Relaxed point defects in InS (I4/mmm)

Each is one defect in a periodic cell, named by the atoms that it adds and removes. Nearby atoms may have rearranged, and its site needn't be the most stable one. Unless it was free, the lattice is the bulk crystal's, which may come from another functional.

One interstitial Ga atom (GaIn24S24, charge +3), relaxed in r2SCAN:
49
Lattice="7.9621 -7.9621 0 0 0 -11.2717 9.9527 1.9905 -5.6359" pbc="T T T"
In 14.118 -2.307 -15.537
S 8.025 0.149 -15.052
Ga 7.953 -1.832 -13.962
S 5.881 -1.965 -13.064
S 10.024 -1.916 -13.059
S 9.967 -6.011 -13.039
S 13.837 -5.901 -13.023
In 11.984 -3.827 -12.654
In 4.055 0.144 -12.665
In 7.93 -4.452 -12.59
In 8.009 0.812 -12.462
In 11.931 -4.279 -9.919
In 15.878 -4.324 -9.914
In 7.961 -0.344 -9.94
In 11.82 -0.282 -9.922
In 4.049 -0.239 -9.927
In 0.199 -0.129 -9.903
In 7.976 -4.165 -9.829
S 9.895 -2.056 -9.565
S 6.013 -2.038 -9.58
S 9.967 1.975 -9.566
S 9.944 -5.957 -9.499
S 13.91 -5.995 -9.543
S 13.808 -2.099 -9.527
S 2.05 -1.969 -9.536
S 6.049 -5.993 -9.444
S 8.101 -7.824 -7.365
S 15.908 -4.071 -7.402
S 11.93 -3.973 -7.386
S 3.956 -3.936 -7.395
S 4.008 0.018 -7.41
S 7.953 0.017 -7.399
S 11.917 -0.011 -7.408
S 7.977 -3.879 -7.302
In 5.971 -1.693 -7.058
In 13.806 -5.805 -7.013
In 9.907 -5.648 -6.964
In 13.762 -1.899 -7.001
In 2.003 -1.712 -6.999
In 9.852 -1.722 -7.034
In 5.958 -5.512 -6.946
In 5.515 -2.282 -4.391
In 10.469 -2.144 -4.374
In 9.97 -6.264 -4.277
In 13.894 -6.236 -4.275
S 12.054 -4.034 -3.908
S 7.938 -3.793 -3.852
S 3.967 -0.01 -3.925
In 7.943 -7.92 -1.405

One interstitial Ga atom (GaIn24S24, charge +1), loosely relaxed in r2SCAN:
49
Lattice="7.9621 -7.9621 0 0 0 -11.2717 9.9527 1.9905 -5.6359" pbc="T T T"
In 14.084 -2.262 -15.53
In 9.931 1.789 -15.488
S 7.957 0.107 -15.037
S 9.967 -2.004 -13.061
S 9.997 -6.015 -12.952
S 13.892 -5.897 -12.958
S 5.965 -2.002 -13.049
In 3.965 0.236 -12.655
In 11.897 -3.775 -12.616
In 7.964 -3.654 -12.616
In 7.936 0.361 -12.53
In 11.966 -4.286 -9.884
In 8 -4.2 -9.878
In 11.823 -0.168 -9.913
In 4.106 -0.133 -9.919
In 15.95 -4.144 -9.806
In 7.968 -0.255 -9.799
S 9.977 -1.995 -9.653
S 5.955 -2.027 -9.636
S 6.045 -5.953 -9.467
S 9.917 -5.968 -9.495
S 13.954 -6.041 -9.488
S 13.865 -2.069 -9.525
S 1.977 -1.943 -9.535
S 9.942 1.921 -9.463
S 3.97 -3.962 -7.374
S 11.953 -4.004 -7.365
S 3.885 0.027 -7.398
S 7.97 -7.897 -7.313
S 15.858 -4.049 -7.273
S 7.965 -3.9 -7.28
In 10.263 -1.835 -7.157
S 7.924 -0.188 -7.244
In 5.73 -1.803 -7.138
In 13.964 -5.796 -6.96
In 9.938 -5.745 -6.968
In 1.925 -1.72 -7.006
In 5.925 -5.753 -6.933
Ga 7.984 -2.267 -5.252
In 5.455 -2.059 -4.251
In 10.481 -2.026 -4.28
In 13.984 -6.198 -4.216
In 9.829 -6.095 -4.211
S 12.008 -4.017 -3.888
S 4.008 0.047 -3.926
S 7.901 -4.326 -3.739
S 2.115 -1.916 -1.768
In 4.03 -3.756 -1.36
In 7.958 -7.698 -1.316

One interstitial Ga atom (GaIn24S24, charge -1), loosely relaxed in r2SCAN:
49
Lattice="7.9621 -7.9621 0 0 0 -11.2717 9.9527 1.9905 -5.6359" pbc="T T T"
In 14.012 -2.203 -15.512
In 9.96 1.912 -15.467
S 8.004 0.178 -15.112
S 13.882 -5.881 -12.985
S 9.941 -2.003 -13.016
S 13.849 -2.02 -12.987
S 10.061 -6.074 -12.884
S 5.929 -2.023 -12.896
In 11.867 -3.842 -12.692
In 3.937 0.151 -12.672
In 7.957 0.377 -12.611
In 7.955 -3.582 -12.549
In 11.923 -4.208 -9.932
In 7.99 -0.152 -9.863
In 11.851 -0.164 -9.911
In 4.184 -0.131 -9.946
In 15.882 -4.16 -9.799
In 7.974 -4.143 -9.837
S 6.014 -1.985 -9.651
S 9.953 -1.965 -9.721
S 13.927 -6.008 -9.606
S 13.94 -2.036 -9.558
S 6.045 -5.899 -9.457
S 9.862 -5.883 -9.504
S 1.953 -1.954 -9.546
S 9.986 1.913 -9.508
S 3.829 0.114 -7.451
S 11.996 -3.989 -7.409
S 8.01 -7.868 -7.275
S 15.808 -4.083 -7.258
S 7.934 0.026 -7.332
S 7.984 -3.879 -7.159
In 10.144 -1.844 -7.181
In 5.776 -1.77 -7.101
In 13.955 -5.873 -7.028
In 1.981 -1.721 -7.02
In 10.015 -5.793 -6.95
In 5.888 -5.735 -6.925
Ga 7.951 -2.726 -4.998
In 10.351 -1.949 -4.284
In 9.931 -6.137 -4.174
In 13.983 -6.149 -4.247
In 5.618 -2.017 -4.168
S 11.937 -3.974 -3.973
S 4.087 0.005 -3.951
S 7.954 -4.562 -3.595
S 2.137 -1.921 -1.773
In 3.997 -3.848 -1.379
In 7.87 -7.843 -1.35

One interstitial Ga atom (GaIn24S24, atomic moments summing to 0.7 μB), loosely relaxed in r2SCAN:
49
Lattice="7.9621 -7.9621 0 0 0 -11.2717 9.9527 1.9905 -5.6359" pbc="T T T"
In 14.04 -2.239 -15.531
In 9.925 1.863 -15.468
S 7.98 0.158 -15.088
S 13.872 -5.889 -12.968
S 5.958 -2.013 -12.984
S 9.953 -1.999 -13.023
S 13.884 -1.986 -13.006
S 10.03 -6.058 -12.924
In 11.9 -3.786 -12.666
In 3.945 0.194 -12.667
In 7.936 0.377 -12.584
In 7.967 -3.581 -12.549
In 11.93 -4.244 -9.917
In 4.154 -0.153 -9.938
In 7.999 -0.177 -9.852
In 11.873 -0.221 -9.916
In 7.992 -4.173 -9.844
In 15.898 -4.221 -9.807
S 6.006 -2.005 -9.653
S 9.95 -1.987 -9.672
S 13.913 -2.029 -9.558
S 13.913 -6.033 -9.549
S 6.044 -5.924 -9.451
S 9.889 -5.923 -9.506
S 1.953 -1.943 -9.532
S 9.947 1.908 -9.487
S 11.97 -3.985 -7.397
S 3.861 0.07 -7.427
S 7.986 -7.869 -7.284
S 15.82 -4.063 -7.272
S 7.924 -0.048 -7.314
S 7.97 -3.893 -7.185
In 10.156 -1.781 -7.152
In 5.803 -1.752 -7.14
In 10.008 -5.777 -6.968
In 13.95 -5.808 -6.99
In 1.942 -1.692 -7.004
In 5.891 -5.713 -6.917
Ga 7.977 -2.676 -5.063
In 10.38 -1.968 -4.283
In 9.902 -6.153 -4.2
In 13.976 -6.162 -4.228
In 5.58 -2.026 -4.246
S 11.955 -3.98 -3.943
S 4.062 0.018 -3.944
S 7.931 -4.517 -3.617
S 2.128 -1.915 -1.775
In 4.019 -3.8 -1.379
In 7.931 -7.749 -1.334

One interstitial Ga atom (GaIn24S24, charge +2, atomic moments summing to 0.7 μB), relaxed in r2SCAN:
49
Lattice="7.9621 -7.9621 0 0 0 -11.2717 9.9527 1.9905 -5.6359" pbc="T T T"
In 10.025 1.82 -15.551
In 14.046 -2.266 -15.525
S 11.937 -0.008 -15.183
S 17.857 -5.96 -13.025
S 9.951 -5.934 -13.031
S 13.949 -5.939 -13.028
S 9.943 -1.983 -13.003
S 13.919 -2.002 -12.994
S 5.953 -1.964 -12.904
In 7.934 -3.703 -12.678
In 3.95 0.295 -12.652
In 11.788 -3.828 -12.627
In 7.916 0.276 -12.602
In 11.999 -4.282 -9.898
In 8.005 -4.243 -9.937
In 16.019 -4.132 -9.883
In 7.99 -0.298 -9.872
In 11.905 -0.207 -9.929
In 4.115 -0.149 -9.915
S 9.979 -1.995 -9.613
S 6.023 -5.973 -9.519
S 9.939 -5.996 -9.517
S 13.947 -5.995 -9.526
S 5.971 -1.984 -9.512
S 13.865 -2.04 -9.516
S 11.942 -4.004 -7.365
S 15.909 -3.972 -7.362
S 7.972 -3.937 -7.376
S 3.892 0.019 -7.381
S 8.036 0.067 -7.361
In 10.405 -1.899 -7.154
In 5.914 -5.779 -6.994
In 14.042 -5.826 -7.012
In 9.901 -5.699 -6.999
In 5.493 -1.924 -7.045
In 1.852 -1.713 -7.021
Ga 7.967 -1.86 -5.735
In 9.89 -6.154 -4.271
In 13.965 -6.223 -4.274
In 10.334 -2.088 -4.206
In 5.64 -2.145 -4.105
S 7.889 -3.953 -3.931
S 12.013 -3.986 -3.893
S 0.028 0.006 -3.914
S 4.001 0.001 -3.91
S 7.952 -0.014 -3.907
S 2.069 -1.933 -1.753
In 7.913 -7.794 -1.391
In 4.064 -3.772 -1.344
